Relaxed surfaces of NSrF2KCa (P3m1)

Miller indices refer to the conventional cell with roughly a = 3.7 Å, c = 9.0 Å. A slab's termination, or an adsorbate's site, needn't be the most stable one. Unless it was free, the lattice is the bulk crystal's, which may come from another functional.

A (01-12) slab (5 Ca, 10 F, 5 K, 5 N and 5 Sr atoms), relaxed in r2SCAN with the first 6 atoms held:
30
Lattice="3.657 0 0 0 11.0742 0 0 0 26.1884" pbc="T T F"
Ca 0 0.238 12.976
K 0 7.518 13.047
F 1.829 9.396 13.025
N 1.829 1.834 13.15
F 1.829 5.606 13.094
Sr 0 3.589 13.213
K 0 3.826 7.757
F 1.829 1.906 7.93
F 1.829 5.787 7.927
Ca 0 7.713 8.044
Sr 0 10.94 7.984
N 1.829 9.164 8.133
F 0 3.749 10.424
N 0 0.006 10.541
K 1.829 5.634 10.477
F 0 7.523 10.457
Ca 1.829 9.512 10.459
Sr 1.829 1.769 10.579
Ca 1.829 2.058 15.583
F 0 0.155 15.688
N 0 3.67 15.715
K 1.829 9.349 15.712
Sr 1.829 5.45 15.758
F 0 7.445 15.763
F 1.829 1.963 18.098
Ca 0 3.863 18.071
N 1.829 5.523 18.204
K 0 0.092 18.34
F 1.829 9.181 18.324
Sr 0 7.146 18.481

A (11-20) slab (6 Ca, 12 F, 6 K, 6 N and 6 Sr atoms), relaxed in r2SCAN:
36
Lattice="6.3341 0 0 0 9.0838 0 0 0 24.7025" pbc="T T F"
K 0.286 5.031 7.532
Sr 1.975 1.334 7.745
F 3.882 3.038 7.949
N 6.27 9.007 7.994
Ca 4.313 7.788 8.125
F 2.358 6.359 8.153
F 0.985 3.14 9.334
N 3.123 0.072 9.526
Sr 5.223 1.524 9.471
F 5.339 6.248 9.544
Ca 1.076 7.868 9.627
K 3.197 4.647 9.693
Sr 2.087 1.471 11.427
K 0.023 4.731 11.353
N 6.31 0.07 11.49
F 2.105 6.329 11.547
Ca 4.229 7.956 11.512
F 4.236 3.151 11.559
F 1.069 3.151 13.144
N 3.143 0.07 13.213
F 5.272 6.329 13.156
Ca 1.061 7.956 13.19
Sr 5.254 1.471 13.276
K 3.19 4.731 13.349
K 0.03 4.647 15.01
Ca 4.243 7.868 15.076
N 6.29 0.072 15.176
Sr 2.056 1.524 15.232
F 2.172 6.248 15.159
F 4.152 3.14 15.368
F 5.525 6.359 16.55
Ca 1.146 7.788 16.577
N 3.103 9.007 16.709
F 0.715 3.038 16.754
Sr 5.142 1.334 16.957
K 3.453 5.031 17.17

A (0001) slab (4 Ca, 8 F, 4 K, 4 N and 4 Sr atoms), relaxed in r2SCAN with the first 14 atoms held:
24
Lattice="3.657 0 0 0 6.3341 0 0 0 33.7276" pbc="T T F"
N 0 0 12.143
N 1.829 3.167 12.143
Sr 0 2.111 13.547
Sr 1.829 5.278 13.547
F 1.829 1.056 15.269
F 0 4.223 15.269
K 0 0 16.864
K 1.829 3.167 16.864
F 0 2.111 18.417
F 1.829 5.278 18.417
Ca 1.829 1.056 20.017
Ca 0 4.223 20.017
N 0 0 21.227
N 1.829 3.167 21.227
K 0 0.108 7.948
F 1.829 5.452 9.344
F 0 2.028 9.518
Ca 1.829 1.09 10.886
Ca 0 4.174 10.856
Sr 0 2.091 22.655
Sr 1.829 5.307 22.711
F 1.829 1.16 24.187
F 0 4.076 24.342
K 1.829 3.073 25.773

A (01-13) slab (10 Ca, 20 F, 10 K, 10 N and 10 Sr atoms), relaxed in r2SCAN with the first 24 atoms held:
60
Lattice="7.314 0 0 -1.8285 13.1449 0 0 0 26.503" pbc="T T F"
N 0 0.019 11.192
N 3.657 0.019 11.192
Ca 0 11.565 11.337
Ca 3.657 11.565 11.337
F 1.829 9.696 11.764
F 5.486 9.696 11.764
K 0 7.86 12.157
K 3.657 7.86 12.157
F 1.829 5.994 12.581
F 5.486 5.994 12.581
Sr 0 4.041 13.096
Sr 3.657 4.041 13.096
N 1.829 2.308 13.381
N 5.486 2.308 13.381
Ca 0 0.709 13.526
Ca 3.657 0.709 13.526
F 0 11.985 13.953
F 3.657 11.985 13.953
K 1.829 10.149 14.346
K 5.486 10.149 14.346
F 0 8.283 14.769
F 3.657 8.283 14.769
Sr 1.829 6.331 15.284
Sr 5.486 6.331 15.284
K 0.002 2.771 7.668
F 1.744 1.154 8.256
F 5.572 1.156 8.257
Sr 5.486 12.463 8.68
Sr 1.829 12.553 8.662
N 0.004 10.757 9.153
N 3.654 10.762 9.152
Ca 1.832 9.358 9.337
Ca 5.484 9.333 9.351
F -0.017 7.427 9.636
F 3.666 7.462 9.633
K 1.858 5.578 9.979
K 5.451 5.566 9.98
F 0.002 3.723 10.054
F 3.651 3.775 10.464
Sr 1.847 1.739 10.86
Sr 5.467 1.737 10.86
N 0 4.583 15.551
N 3.657 4.589 15.561
Ca 1.805 2.992 15.749
Ca 5.509 2.994 15.749
F 0.003 1.033 16.026
F 3.654 1.083 16.446
K -0.033 12.392 16.536
K 3.691 12.401 16.534
F 1.835 10.537 16.971
F 5.481 10.508 16.968
Sr 3.657 8.579 17.548
N 1.828 6.946 17.635
N 5.485 6.946 17.636
Sr -0.001 8.555 17.568
Ca 3.657 5.295 17.835
Ca 0 5.208 17.857
F 1.902 3.594 18.205
F 5.41 3.592 18.204
K 3.655 2.009 18.829
